Relaxed structures: amorphous SiO2/HfO2 with an oxide layer of 75% In and 25% Po

Each slab has the added oxide between SiO2 below and HfO2 above. Learned potentials melted, quenched and relaxed it. DFT then relaxed only its middle, for up to 12 steps.

A slab (Hf24In6O109Po2Si24), relaxed in r2SCAN:
165
Lattice="10.5 0 0 0 10.5 0 0 0 30" pbc="T T F"
O 2.996 5.014 5.468
O 5.246 6.572 5.809
O 5.366 3.873 5.869
Si 4.455 5.193 6.171
O 0.257 4.085 6.432
O 7.318 8.254 6.403
Si 1.819 4.564 6.535
O 7.016 1.911 6.607
O 10.146 8.079 6.757
Si 5.887 7.631 6.893
O 3.101 0.407 6.989
Si 5.922 2.995 7.129
O 2.465 3.141 7.057
O 4.772 8.794 7.146
O 1.563 6.036 7.199
Si 8.675 8.676 7.241
O 8.685 10.321 7.29
Si 8.118 1.306 7.641
Si 0.922 7.451 7.638
O 2.119 8.527 7.575
Si 3.167 1.871 7.737
Si 3.418 9.474 7.722
O 9.255 2.443 7.752
O 4.248 5.209 7.829
O 4.739 2.2 7.885
Si 10.026 3.853 7.886
O 6.521 4.073 8.22
O 9.201 5.213 8.286
O 6.17 6.789 8.267
Si 5.619 5.339 8.739
O 8.483 7.932 8.666
O 0.644 3.569 9.04
O 7.323 1.287 9.056
O 0.328 7.123 9.131
O 2.486 1.594 9.192
Si 9.276 6.598 9.185
O 3.622 9.763 9.325
Si 1.682 2.776 9.982
O 1.123 9.902 10.192
O 8.999 10.138 10.235
O 5.432 5.476 10.306
Si 7.875 0.793 10.52
Si 2.623 9.331 10.527
O 2.895 3.679 10.609
O 8.925 6.318 10.747
O 2.583 7.76 10.811
Si 10.312 9.784 11.11
O 8.668 2.029 11.233
O 0.818 2.341 11.261
O 6.774 0.188 11.543
O 10.308 8.328 11.768
Si 5.394 5.529 11.912
O 3.08 10.053 11.898
Si 10.021 1.867 12.131
Si 3.454 3.508 12.124
Si 9.702 6.887 12.059
O 4.987 3.994 12.307
O 10.301 0.291 12.38
O 0.479 5.96 12.443
O 6.819 5.905 12.547
In 2.412 6.907 12.618
O 3.381 2.028 12.711
O 4.416 6.536 12.671
O 2.568 4.521 13.044
Si 3.531 0.471 13.113
Si 6.572 10.249 13.121
O 6.762 8.605 13.242
O 8.843 6.999 13.417
O 5.034 0.099 13.519
O 9.98 2.706 13.479
Si 7.226 7.087 13.58
In 0.575 4.339 13.726
O 7.538 0.557 14.098
O 2.531 0.218 14.369
O 2.406 6.915 14.764
O 6.856 6.654 15.113
Po 3.886 5.183 15.18
O 1.996 4.258 15.489
O 9.99 4.666 15.554
In 7.386 0.922 16.11
Po 2.382 0.935 16.269
O 4.461 3.491 16.257
O 5.982 9.758 16.4
In 8.043 4.839 16.517
In 7.436 8.165 16.513
O 0.68 10.489 16.5
O 7.179 2.968 16.616
Si 0.778 4.526 16.556
O 8.678 9.835 16.644
In 2.388 7.769 16.716
O 4.095 6.43 16.785
O 3.284 9.718 16.841
O 8.78 6.661 17.101
O 0.665 3.152 17.384
O 1.066 5.876 17.401
Hf 5.403 3.076 17.974
O 6.216 1.145 18.138
O 6.461 4.98 18.144
Hf 5.038 9.895 18.122
Hf 10.038 10.019 18.121
O 6.301 8.013 18.324
O 3.709 1.349 18.396
O 1.031 8.373 18.433
O 8.819 1.201 18.549
O 9.181 4.576 18.658
O 3.769 8.105 18.686
O 3.955 4.576 18.773
Hf 4.982 6.377 18.817
Hf 10.044 6.619 18.765
O 9.04 8.387 18.885
Hf 10.125 2.689 19.055
O 0.789 0.835 19.173
O 6.396 3.023 19.89
Hf 7.36 1.135 20.035
O 1.183 6.292 20.047
O 6.147 9.93 19.999
Hf 2.528 1.345 20.08
O 1.205 3.158 20.137
Hf 7.562 4.707 20.063
Hf 2.358 8.061 20.093
Hf 7.449 8.288 20.138
Hf 2.524 4.66 20.186
O 6.349 6.4 20.331
O 8.869 6.436 20.517
O 3.136 9.951 20.547
O 8.811 2.92 20.623
O 3.651 6.476 20.585
O 3.621 2.942 20.707
O 8.638 10.045 20.657
O 7.6 1.224 22.244
O 7.601 4.701 22.246
O 7.614 8.212 22.241
O 2.349 1.223 22.255
O 2.35 4.702 22.253
O 2.363 8.212 22.25
O 4.878 1.214 22.45
O 4.879 4.707 22.45
O 4.889 8.211 22.438
O 10.141 8.21 22.441
O 10.13 1.214 22.451
O 10.13 4.707 22.451
Hf 3.762 2.961 22.741
Hf 9.014 2.96 22.734
Hf 3.774 6.46 22.732
Hf 9.027 6.458 22.728
Hf 3.774 9.961 22.734
Hf 9.026 9.961 22.726
Hf 1.104 1.212 23.842
Hf 6.357 1.213 23.833
Hf 1.105 4.707 23.841
Hf 6.357 4.707 23.834
Hf 1.112 8.209 23.835
Hf 6.364 8.21 23.826
O 2.4 2.963 24.223
O 7.651 2.962 24.213
O 2.408 6.46 24.205
O 7.658 6.459 24.196
O 2.408 9.963 24.206
O 7.659 9.964 24.195
O 5.209 2.962 24.263
O 10.456 2.96 24.264
O 5.218 6.465 24.254
O 10.467 6.463 24.258
O 5.22 9.958 24.256
O 10.466 9.957 24.257

A slab (Hf24In6O109Po2Si24), relaxed in r2SCAN:
165
Lattice="10.5 0 0 0 10.5 0 0 0 29" pbc="T T F"
O 10.183 8.895 5.029
O 0.717 1.18 5.252
O 9.416 6.224 5.3
O 10.373 3.712 5.378
O 7.665 4.291 5.649
O 4.187 0.811 5.747
Si 0.645 10.102 5.724
O 5.076 3.48 5.792
Si 9.2 7.764 5.795
O 7.568 8.087 5.849
O 2.51 2.918 5.929
O 2.205 9.547 5.88
Si 9.216 4.729 5.954
Si 0.905 2.618 6.055
O 4.89 8.663 6.202
Si 3.995 2.358 6.321
Si 6.223 4.49 6.397
O 5.842 6.102 6.359
Si 3.746 9.859 6.42
Si 6.169 7.696 6.658
O 10.27 10.38 7.057
O 9.73 7.758 7.33
O 9.373 4.705 7.584
O 0.59 2.769 7.675
O 4.166 2.169 7.941
O 6.368 3.982 7.925
O 3.679 10.112 8.04
Si 9.988 9.17 8.071
O 6.127 0.39 8.222
O 6.428 7.874 8.281
Si 10.389 3.931 8.597
Si 4.596 0.791 8.703
O 0.977 9.071 8.691
O 8.571 9.499 8.748
O 2.653 7.119 9.018
O 1.226 4.763 9.065
Si 7.337 10.441 9.237
Si 6.245 3.963 9.537
Si 1.707 8.226 9.808
O 9.766 3.359 9.941
O 5.026 4.923 9.942
Si 1.885 5.937 9.881
Si 6.307 8.028 9.886
O 8.186 1.056 10.016
O 5.907 2.51 10.172
O 6.361 9.609 10.248
O 4.132 0.855 10.264
O 7.524 4.427 10.396
O 0.751 6.994 10.454
O 4.963 7.408 10.513
O 7.66 7.56 10.661
O 2.918 5.677 11.136
Si 4.541 5.947 11.074
Si 8.778 3.744 11.178
O 2.222 8.969 11.151
Si 4.918 1.845 11.274
O 0.055 0.847 11.539
Si 8.948 0.896 11.467
O 8.494 2.385 12.062
O 4.064 2.997 12.128
O 9.469 4.84 12.111
Si 8.05 8.342 12.063
O 8.41 9.937 12.067
O 5.572 1.097 12.573
O 5.126 5.859 12.574
O 9.286 7.438 12.601
Po 1.878 7.818 12.861
O 6.745 8.067 13.022
In 1.073 0.703 13.299
Si 9.108 5.966 13.29
O 7.523 5.589 13.532
Si 6.221 6.578 13.569
O 3.458 8.682 13.594
O 0.621 9.196 13.655
Po 4.558 2.252 14.018
O 2.872 1.307 14.108
O 10.397 5.685 14.255
O 0.075 1.848 14.683
O 5.633 6.909 15.02
O 8.652 7.338 15.126
In 0.002 3.903 15.197
O 2.869 6.264 15.183
In 3.702 8.137 15.613
In 10.312 8.322 15.644
In 7.029 8.428 15.699
O 4.486 4.036 15.877
Si 3.179 4.987 16.093
O 8.775 3.305 16.166
O 1.81 4.069 16.174
O 1.696 8.935 16.179
O 5.263 9.424 16.196
O 8.721 9.837 16.181
In 9.5 1.279 16.362
O 3.337 5.352 17.745
O 0.044 2.589 17.864
O 6.79 2.721 17.887
O 3.516 7.987 17.859
O 6.982 8.007 17.869
O 10.309 7.995 17.885
O 10.418 0.036 17.982
O 6.89 5.225 17.984
O 10.341 5.161 17.999
O 3.355 2.827 18.086
O 3.397 10.492 18.093
O 6.939 0.001 18.157
Hf 5.163 3.888 18.181
Hf 8.543 3.956 18.156
Hf 1.724 9.211 18.224
Hf 1.585 3.875 18.348
Hf 5.175 9.312 18.313
Hf 8.649 9.257 18.399
Hf 3.39 1.399 19.55
Hf 6.872 1.433 19.538
Hf 3.437 6.63 19.461
Hf 6.918 6.598 19.474
Hf 10.368 6.58 19.458
Hf 10.443 1.359 19.573
O 8.662 2.517 19.604
O 1.669 7.728 19.613
O 5.188 7.766 19.71
O 5.153 2.545 19.759
O 5.054 5.213 19.837
O 8.643 7.75 19.776
O 1.61 2.522 19.877
O 1.702 5.236 19.905
O 8.629 5.235 19.93
O 5.137 0.034 19.989
O 1.607 10.477 19.956
O 8.731 10.496 20.002
O 3.396 1.133 21.631
O 6.896 1.131 21.631
O 10.402 1.136 21.633
O 3.395 6.383 21.629
O 6.899 6.38 21.627
O 10.407 6.385 21.63
O 3.393 3.856 21.828
O 6.895 3.853 21.824
O 10.396 3.856 21.824
O 3.397 9.106 21.831
O 6.896 9.103 21.825
O 10.398 9.106 21.829
Hf 1.645 4.973 22.113
Hf 5.144 4.968 22.11
Hf 8.645 4.968 22.112
Hf 1.647 10.221 22.117
Hf 5.146 10.219 22.116
Hf 8.646 10.218 22.116
Hf 3.392 2.383 23.216
Hf 6.893 2.382 23.216
Hf 10.396 2.385 23.216
Hf 3.397 7.632 23.216
Hf 6.896 7.63 23.214
Hf 10.399 7.634 23.218
O 1.646 1.091 23.589
O 5.144 1.086 23.589
O 8.642 1.087 23.587
O 1.642 3.533 23.643
O 5.144 3.528 23.637
O 8.644 3.529 23.639
O 1.646 6.339 23.59
O 5.147 6.335 23.583
O 8.647 6.337 23.583
O 1.648 8.782 23.646
O 5.148 8.776 23.641
O 8.645 8.778 23.642

A slab (Hf24In6O109Po2Si24), relaxed in r2SCAN:
165
Lattice="10.5 0 0 0 10.5 0 0 0 29" pbc="T T F"
O 1.71 0.561 5.171
O 2.025 3.406 5.298
O 8.828 3.955 5.609
O 2.77 6.049 5.561
O 9.518 6.581 5.55
O 10.242 9.147 5.644
O 4.935 7.755 5.674
O 2.35 8.626 5.678
Si 1.447 2 5.891
O 10.325 1.927 6.014
Si 1.227 9.735 6.014
O 7.623 1.511 6.119
Si 3.375 7.465 6.129
O 7.717 8.217 6.225
Si 2.111 4.739 6.274
Si 9.323 7.994 6.333
Si 8.882 2.516 6.386
Si 9.522 5.212 6.393
Si 6.15 8.318 6.645
O 5.924 9.937 6.737
O 0.576 4.932 6.773
Si 6.875 0.625 7.285
O 2.175 1.933 7.349
O 3.033 4.495 7.57
O 1.116 10.161 7.604
O 8.635 5.38 7.761
O 3.365 7.484 7.754
O 9.944 7.774 7.839
O 8.842 2.826 7.984
O 5.944 7.46 8.025
O 8.086 10.448 8.13
O 5.98 1.523 8.277
Si 1.67 0.915 8.501
Si 8.258 4.146 8.736
Si 4.543 7.228 8.844
O 6.67 3.954 8.959
Si 3.371 4.412 9.128
O 2.898 0.279 9.349
O 4.248 3.092 9.347
Si 5.782 2.684 9.373
Si 10.113 7.98 9.436
O 0.792 1.788 9.539
O 4.235 5.752 9.496
O 1.191 7.843 9.829
Si 8.218 10.258 9.762
O 9.599 9.453 9.896
O 4.576 8.314 10.025
O 2.119 4.09 10.14
O 9.013 4.226 10.142
O 6.872 9.518 10.301
O 9.249 6.979 10.396
O 8.354 1.087 10.677
Si 1.454 2.7 10.735
O 6.123 2.357 10.905
Si 3.008 0.244 10.96
Si 5.495 9.162 11.059
Si 1.679 8.024 11.389
O 4.563 10.498 11.395
O 2.529 1.716 11.487
O 2.104 9.583 11.609
Si 9.413 3.945 11.674
Si 7.38 1.808 11.788
O 0.291 3.095 11.757
O 2.919 7.063 11.752
Si 9.48 6.929 12.037
O 0.397 7.684 12.277
O 8.252 3.064 12.387
O 9.648 5.336 12.437
O 5.728 8.345 12.412
O 6.791 0.934 12.967
Po 3.731 5.64 12.953
O 8.379 7.555 12.968
In 4.895 1.053 13.802
O 2.115 5.083 13.787
Si 5.338 8.359 14.011
O 3.77 2.718 14.117
O 4.533 6.939 14.281
O 4.371 9.618 14.323
Po 10.279 1.342 14.879
O 0.544 7.358 14.957
In 8.812 7.928 14.964
O 6.574 8.48 15.074
O 9.93 9.737 15.114
O 0.748 3.288 15.207
In 0.401 5.346 15.292
O 5.631 1.189 15.731
Hf 2.817 3.2 15.812
O 1.531 0.903 15.877
O 8.926 6.032 15.944
O 8.768 1.667 16.143
In 1.15 8.895 16.143
In 6.492 2.912 16.387
O 4.84 4.269 16.416
O 2.255 5.029 16.461
In 5.842 9.878 16.637
O 2.816 9.415 17.326
O 7.673 9.582 17.545
O 3.158 2.229 17.591
O 7.208 4.465 17.644
O 6.978 6.999 17.844
O 0.24 7.315 17.822
O 0.083 9.95 17.812
O 0.01 4.736 17.869
Hf 5.372 5.755 17.888
O 3.616 6.791 17.937
Hf 8.786 5.849 18.031
Hf 1.786 0.647 18.126
O 7.095 1.802 18.053
O 0.117 1.914 18.086
Hf 8.848 0.684 18.18
Hf 1.723 5.897 18.207
O 5.26 9.413 18.607
O 5.19 4.417 19.315
Hf 3.576 8.421 19.258
Hf 7.114 8.476 19.296
Hf 0.046 3.357 19.426
Hf 0.087 8.615 19.438
Hf 3.644 3.018 19.474
Hf 7.063 3.204 19.47
O 1.993 4.36 19.453
O 8.761 4.439 19.61
O 1.904 9.693 19.64
O 8.847 7.168 19.703
O 8.837 9.726 19.706
O 1.956 1.827 19.882
O 8.816 1.939 19.887
O 5.299 1.957 19.943
O 1.832 7.156 19.868
O 5.361 7.21 19.858
O 0.084 3.067 21.522
O 3.59 3.063 21.528
O 7.09 3.07 21.534
O 0.089 8.313 21.519
O 3.599 8.311 21.524
O 7.105 8.318 21.527
O 0.092 0.539 21.712
O 3.597 0.536 21.716
O 7.095 0.54 21.723
O 0.094 5.785 21.72
O 3.595 5.784 21.724
O 7.094 5.791 21.73
Hf 1.843 1.651 22.001
Hf 5.345 1.654 22.014
Hf 8.843 1.659 22.008
Hf 1.844 6.897 22.006
Hf 5.345 6.902 22.013
Hf 8.847 6.906 22.009
Hf 0.09 4.314 23.112
Hf 3.591 4.313 23.116
Hf 7.092 4.32 23.12
Hf 0.095 9.567 23.102
Hf 3.596 9.565 23.106
Hf 7.1 9.568 23.112
O 1.846 0.211 23.527
O 5.345 0.211 23.536
O 8.848 0.218 23.534
O 1.835 3.017 23.477
O 5.338 3.02 23.49
O 8.843 3.025 23.486
O 1.842 5.461 23.54
O 5.339 5.463 23.544
O 8.844 5.468 23.541
O 1.845 8.27 23.472
O 5.35 8.271 23.483
O 8.855 8.274 23.485

A slab (Hf24In6O109Po2Si24), relaxed in r2SCAN:
165
Lattice="10.5 0 0 0 10.5 0 0 0 29" pbc="T T F"
O 8.546 9.016 5.091
O 9.991 1.163 5.288
O 8.214 6.169 5.321
O 1.482 3.083 5.717
O 9.409 3.753 5.734
Si 9.007 10.452 5.843
O 6.736 4.058 5.917
Si 7.879 7.685 5.855
O 2.165 5.665 6
O 6.249 7.796 6.01
O 7.59 0.715 6.06
Si 10.462 2.546 6.077
Si 8.198 4.75 6.164
O 4.088 3.887 6.337
O 3.49 7.952 6.304
Si 2.477 4.132 6.485
O 5.176 10.099 6.526
Si 4.969 8.501 6.748
Si 2.273 7.023 6.898
O 0.841 7.789 6.947
Si 5.566 3.624 6.965
Si 6.334 0.602 7.078
O 9.816 9.944 7.168
O 5.664 2.043 7.278
O 8.616 7.689 7.292
O 10.492 2.224 7.66
Si 10.016 8.405 7.669
O 8.33 4.993 7.781
O 2.137 4.033 8.07
O 4.992 8.235 8.337
O 6.987 0.029 8.443
O 5.89 4.426 8.364
O 2.608 6.528 8.423
Si 7.31 4.896 9.045
Si 0.117 1.897 9.22
Si 2.553 5.109 9.226
O 3.266 9.947 9.189
O 10.292 8.617 9.28
O 9.563 0.742 9.565
O 1.56 1.318 9.619
Si 4.328 8.822 9.676
O 7.683 3.644 10.018
O 3.834 4.529 10.037
O 7.294 6.226 9.957
Si 6.848 10.351 10.037
O 4.034 1.846 10.117
O 10.37 3.193 10.134
Si 2.904 0.691 10.164
O 8.048 9.348 10.311
Si 9.609 9.758 10.257
O 1.449 5.287 10.353
O 5.478 9.612 10.511
O 6.993 1.253 10.804
O 3.592 7.888 10.843
Si 4.108 3.23 10.983
Si 0.254 4.467 11.041
O 9.589 5.554 11.018
Si 7.085 2.813 11.272
Si 8.154 6.164 11.354
O 5.584 3.31 11.618
O 2.8 0.071 11.699
O 10.131 10.024 11.76
O 8.352 7.595 12.033
O 3.028 3.102 12.154
O 7.388 5.163 12.361
O 0.652 4.007 12.529
O 8.06 2.687 12.589
Po 3.321 8.88 12.647
In 8.832 0.762 12.806
O 7.258 9.933 12.948
Si 7.612 8.409 13.208
Si 1.836 3.153 13.278
O 1.275 1.663 13.549
O 6.242 7.533 13.507
O 1.528 8.631 13.527
O 9.626 5.946 14.023
Po 8.13 4.703 14.249
O 8.618 8.303 14.52
O 2.453 3.873 14.577
In 0.153 7.536 14.798
O 9.193 0.605 14.871
O 9.563 3.449 14.912
O 4.028 7.113 14.858
In 1.024 0.28 14.984
Si 5.613 7.47 15.007
O 5.997 9.012 15.536
In 3.032 5.424 15.686
O 6.33 6.334 15.921
O 7.096 2.771 16.041
O 2.596 9.932 16.143
Hf 9.013 2.119 16.217
O 1.209 6.349 16.207
O 0.067 9.209 16.242
In 8.267 9.398 16.215
O 0.567 1.681 16.539
In 4.559 9.838 16.763
O 4.343 4.539 17.143
Hf 5.693 3.072 17.391
O 8.196 0.541 17.488
O 5.073 1.165 17.557
O 7.84 7.832 17.73
O 5.001 8.041 17.79
Hf 6.246 6.509 17.96
O 2.454 7.98 17.983
Hf 1.363 9.739 17.971
O 2.509 1.023 18.129
O 1.844 4.431 18.08
O 7.002 4.535 18.077
O 9.532 3.03 18.248
Hf 1.084 6.444 18.249
Hf 1.065 2.467 18.288
O 0.063 8.272 18.746
O 9.831 5.839 19.04
O 0.101 0.699 19.063
O 4.834 2.962 19.345
Hf 8.68 0.908 19.407
Hf 8.452 4.401 19.422
Hf 3.497 4.519 19.404
O 4.761 6.132 19.406
Hf 3.929 1.061 19.506
Hf 8.808 7.822 19.48
Hf 3.796 8.093 19.503
O 4.837 9.824 19.59
O 2.246 6.219 19.945
O 7.467 6.268 19.915
O 2.308 9.636 19.929
O 7.941 9.634 19.945
O 7.645 2.585 19.982
O 2.297 2.74 19.994
O 3.518 0.933 21.596
O 8.77 0.935 21.605
O 3.517 4.437 21.598
O 8.767 4.438 21.605
O 3.519 7.935 21.596
O 8.77 7.934 21.603
O 0.99 0.94 21.796
O 6.242 0.942 21.795
O 0.989 4.439 21.793
O 6.241 4.441 21.796
O 0.991 7.939 21.795
O 6.243 7.941 21.797
Hf 2.104 2.691 22.08
Hf 7.356 2.691 22.087
Hf 2.105 6.189 22.081
Hf 7.357 6.19 22.09
Hf 2.106 9.689 22.081
Hf 7.358 9.691 22.088
Hf 4.769 0.939 23.181
Hf 10.022 0.939 23.188
Hf 4.77 4.439 23.182
Hf 10.022 4.439 23.187
Hf 4.77 7.939 23.183
Hf 10.022 7.939 23.187
O 0.668 2.69 23.609
O 3.475 2.688 23.551
O 5.916 2.69 23.609
O 8.726 2.691 23.561
O 0.669 6.188 23.607
O 3.477 6.191 23.552
O 5.916 6.189 23.61
O 8.727 6.191 23.563
O 0.668 9.691 23.608
O 3.476 9.687 23.554
O 5.916 9.692 23.609
O 8.728 9.687 23.562

A slab (Hf24In6O109Po2Si24), relaxed in r2SCAN:
165
Lattice="10.5 0 0 0 10.5 0 0 0 29" pbc="T T F"
O 1.194 2.421 5.134
O 9.444 0.815 5.494
O 1.853 4.984 5.517
O 3.773 2.955 5.56
O 1.628 7.661 5.612
O 3.962 6.274 5.838
O 5.391 8.342 5.768
O 7.312 9.922 5.793
O 5.031 0.62 5.908
Si 2.246 3.444 5.852
O 1.341 10.381 5.913
Si 0.433 1.247 5.956
O 9.752 8.802 6.083
Si 2.404 6.354 6.207
O 6.418 5.698 6.339
Si 8.786 10.09 6.346
Si 0.856 8.887 6.351
Si 5.823 9.786 6.382
Si 4.861 2.137 6.467
O 6.269 3.005 6.479
Si 5.295 6.881 6.482
Si 6.443 4.4 7.331
O 0.125 1.775 7.46
O 2.088 3.343 7.451
O 2.34 6.485 7.836
O 1.108 8.76 7.948
O 4.353 1.982 8.018
O 5.719 9.681 8.011
O 8.699 10.322 7.961
O 5.27 7.155 8.084
O 5.158 4.375 8.327
Si 0.986 2.712 8.44
O 7.704 4.504 8.362
Si 1.553 7.498 8.85
Si 5.941 8.342 8.939
Si 4.928 2.994 9.143
O 0.121 3.906 9.087
O 7.538 8.156 9.114
Si 8.4 9.53 9.314
O 0.429 6.561 9.526
O 1.583 1.755 9.588
O 6.411 2.598 9.612
Si 7.406 3.87 9.908
O 2.514 8.039 10.076
O 9.756 9.179 10.12
O 7.451 0.002 10.174
Si 0.459 5.08 10.163
O 5.104 8.498 10.31
O 3.386 0.036 10.434
O 4.034 3.22 10.459
O 8.627 3.163 10.736
O 1.946 4.663 10.698
Si 2.085 0.897 10.835
O 6.724 4.99 10.846
Si 3.649 8.976 10.812
Si 2.86 3.58 11.482
O 9.988 5.157 11.457
Si 10.188 9.573 11.636
O 1.065 10.418 11.573
Si 7.485 0.167 11.767
O 2.404 2.05 11.973
O 6.695 1.515 12.13
Si 9.341 3.761 12.082
O 9.067 0.111 12.187
O 0.046 8.19 12.416
O 3.589 8.839 12.45
O 6.764 9.392 12.459
O 0.005 2.84 12.652
O 3.02 4.236 12.935
In 6.59 5.174 12.875
Po 2.946 6.586 13.144
O 8.349 4.063 13.323
O 7.404 6.976 13.479
O 4.553 0.936 13.64
Si 5.947 1.762 13.555
O 5.63 3.365 13.682
O 4.756 5.893 13.831
Si 7.132 8.536 13.805
In 1.374 2.287 14.027
O 1.269 5.922 14.095
Po 9.992 7.141 14.1
O 8.632 9.029 14.246
Hf 4.14 9.631 14.386
O 6.957 1.323 14.692
O 5.89 8.861 14.801
O 10.495 1.059 14.902
In 4.109 4.063 14.851
O 3.196 7.772 14.86
In 8.697 2.3 15.095
O 0.59 8.351 15.2
O 2.505 2.949 15.593
Hf 9.731 9.794 15.895
O 3.065 10.408 15.862
O 8.445 3.917 16.275
O 8.593 0.737 16.583
O 3.683 5.095 16.577
O 8.676 8.193 16.595
In 2.85 7.036 16.771
Hf 2.189 0.665 17.465
O 0.565 9.855 17.52
O 0.913 2.458 17.692
O 1.374 5.846 17.689
O 6.146 2.653 17.756
Hf 2.395 3.951 17.768
O 6.112 9.412 17.82
Hf 7.684 4.066 18.023
O 6.754 5.998 17.995
In 7.257 0.742 18.095
O 3.416 2.181 18.191
Hf 7.625 7.962 18.163
O 4.056 7.441 18.454
O 3.152 10.082 18.763
O 8.451 2.276 18.936
O 9.362 4.576 19
O 8.472 9.736 19.033
O 3.849 4.463 19.17
O 9.29 7.399 19.151
Hf 5.204 5.975 19.335
Hf 4.836 9.326 19.331
Hf 10.319 2.605 19.38
Hf 4.976 2.651 19.357
Hf 0.214 6.029 19.362
Hf 10.372 9.357 19.392
O 0.706 0.745 19.841
O 5.816 0.738 19.794
O 1.22 4.161 19.816
O 6.312 4.218 19.885
O 6.197 7.742 19.922
O 1.16 7.798 19.913
O 5.064 2.487 21.52
O 10.314 2.488 21.518
O 5.063 5.99 21.518
O 10.313 5.99 21.517
O 5.063 9.488 21.517
O 10.313 9.491 21.517
O 2.342 2.481 21.714
O 7.591 2.483 21.715
O 2.341 5.98 21.714
O 7.592 5.98 21.716
O 2.341 9.481 21.714
O 7.591 9.481 21.713
Hf 1.228 0.731 22.003
Hf 6.478 0.731 22.002
Hf 1.229 4.231 22.002
Hf 6.479 4.233 22.003
Hf 1.229 7.731 22
Hf 6.479 7.731 22.002
Hf 3.814 2.48 23.104
Hf 9.065 2.482 23.104
Hf 3.814 5.981 23.103
Hf 9.065 5.981 23.102
Hf 3.815 9.48 23.102
Hf 9.065 9.481 23.103
O 2.669 0.73 23.528
O 5.11 0.733 23.474
O 7.919 0.731 23.527
O 10.36 0.736 23.476
O 2.668 4.23 23.529
O 5.109 4.235 23.475
O 7.919 4.231 23.531
O 10.36 4.237 23.472
O 2.669 7.73 23.526
O 5.11 7.736 23.475
O 7.92 7.731 23.528
O 10.36 7.736 23.473

A slab (Hf24In6O109Po2Si24), relaxed in r2SCAN:
165
Lattice="10.5 0 0 0 10.5 0 0 0 29" pbc="T T F"
O 4.05 3.231 5.231
O 6.595 4.036 5.303
O 1.349 4.02 5.483
O 7.47 6.649 5.494
O 6.12 1.372 5.64
O 5.039 7.69 5.649
O 3.249 5.728 5.713
Si 5.555 2.891 5.815
O 9.084 4.483 5.902
O 6.96 9.418 5.85
Si 2.902 4.169 5.963
Si 7.578 5.099 6.068
Si 6.583 7.89 6.13
O 8.576 0.774 6.322
Si 0.034 3.964 6.468
Si 3.808 7.034 6.478
Si 7.029 0.372 6.576
O 2.605 8.134 6.587
O 0.534 10.145 6.819
O 0.008 2.388 6.855
Si 9.966 0.881 7.132
O 5.448 2.96 7.422
Si 1.488 8.949 7.473
O 2.979 3.756 7.554
O 6.995 5.216 7.603
O 0.316 5.029 7.659
O 6.71 7.757 7.754
O 4.504 6.445 7.852
O 0.514 7.755 8.029
O 6.599 0.377 8.201
Si 6.077 6.374 8.321
Si 4.164 3.02 8.379
O 2.411 9.719 8.559
O 9.461 0.794 8.662
Si 0.559 6.25 8.67
O 3.743 1.508 8.787
O 1.947 6.015 9.448
Si 3.416 0.111 9.48
Si 6.432 10.253 9.641
O 4.377 3.839 9.744
O 9.785 6.234 9.679
O 7.451 8.99 9.834
O 6.102 6.155 9.935
O 4.858 9.911 9.867
Si 8.843 1.086 10.179
O 7.211 0.983 10.414
In 2.843 4.722 10.697
O 9.189 2.563 10.792
O 2.661 0.458 10.867
O 9.348 10.319 11.126
O 6.963 4.013 11.348
Si 9.842 6.39 11.264
Si 8.243 9.091 11.25
Si 6.212 5.462 11.403
O 9.102 7.77 11.685
Si 8.469 3.613 11.849
O 9.358 4.997 11.914
O 0.854 6.543 11.856
O 4.623 5.415 12.101
O 2.289 8.77 12.186
O 7.041 9.334 12.275
O 2.171 3.757 12.36
Si 2.516 10.376 12.355
O 6.989 6.306 12.488
Si 1.603 7.518 12.904
O 1.16 0.549 13.015
O 3.75 0.183 13.322
O 8.596 3.035 13.342
Si 4.16 5.836 13.643
O 2.725 6.559 13.567
In 6.903 7.957 13.688
Po 1.26 2.811 13.926
O 0.518 8.008 13.999
In 10.346 10.011 14.222
O 8.358 10.171 14.349
O 5.146 6.934 14.367
O 4.009 4.646 14.714
Po 9.709 6.186 14.994
O 8.263 7.522 15.19
O 5.933 9.596 15.217
Hf 4.12 0.487 15.278
O 10.216 1.762 15.316
O 4.911 2.316 15.308
O 2.343 1.587 15.414
In 8.462 2.894 15.376
O 1.187 4.378 15.36
Si 7.383 10.305 15.579
O 3.025 9.101 15.744
Si 4.688 3.769 15.928
O 7.26 1.357 16.099
O 8.613 4.845 16.065
In 4.478 7.785 16.104
O 0.408 9.798 16.162
O 6.049 4.482 16.404
O 0.343 6.571 16.672
Hf 0.939 1.126 16.871
O 7.886 9.697 17.021
In 1.532 8.387 17.148
O 3.635 3.837 17.25
O 4.371 0.345 17.269
Hf 1.655 4.832 17.271
O 2.963 6.642 17.476
O 0.962 2.978 17.77
O 8.547 3.071 17.772
O 5.408 7.693 17.937
Hf 7.322 4.733 17.969
O 8.1 6.689 18.036
O 9.742 0.74 18.082
Hf 7.48 1.252 18.256
Hf 7.179 8.521 18.372
O 1.89 10.393 18.364
O 6.131 2.722 18.581
O 0.415 5.111 18.917
O 0.474 8.234 19.012
O 6.216 10.233 19.049
O 5.62 5.243 19.124
Hf 4.059 10.393 19.109
Hf 10.004 3.089 19.338
Hf 4.429 3.44 19.276
Hf 4.133 6.668 19.26
Hf 9.712 6.687 19.318
Hf 0.163 10.35 19.591
O 3.542 1.685 19.78
O 8.512 4.877 19.793
O 3.103 4.998 19.756
O 3.437 8.529 19.772
O 8.499 8.547 19.838
O 8.418 1.678 19.927
O 0.675 1.65 20.104
O 4.443 3.305 21.466
O 9.693 3.306 21.46
O 4.441 6.803 21.459
O 9.69 6.804 21.454
O 4.446 10.308 21.465
O 9.694 10.309 21.458
O 1.91 6.806 21.648
O 7.161 6.805 21.648
O 1.913 3.306 21.66
O 7.162 3.303 21.658
O 1.916 10.308 21.659
O 7.163 10.304 21.656
Hf 3.03 1.557 21.95
Hf 8.279 1.554 21.943
Hf 3.027 5.057 21.943
Hf 8.277 5.055 21.937
Hf 3.027 8.555 21.941
Hf 8.277 8.554 21.935
Hf 0.438 3.305 23.049
Hf 0.438 6.805 23.041
Hf 5.69 6.802 23.043
Hf 0.44 10.304 23.046
Hf 5.691 10.302 23.05
Hf 5.691 3.304 23.051
O 4.393 1.558 23.429
O 9.641 1.557 23.42
O 4.391 5.058 23.421
O 9.64 5.06 23.416
O 4.393 8.553 23.416
O 9.642 8.556 23.411
O 1.584 1.556 23.473
O 6.835 1.552 23.469
O 1.583 5.058 23.467
O 6.835 5.056 23.465
O 1.585 8.552 23.465
O 6.836 8.551 23.465
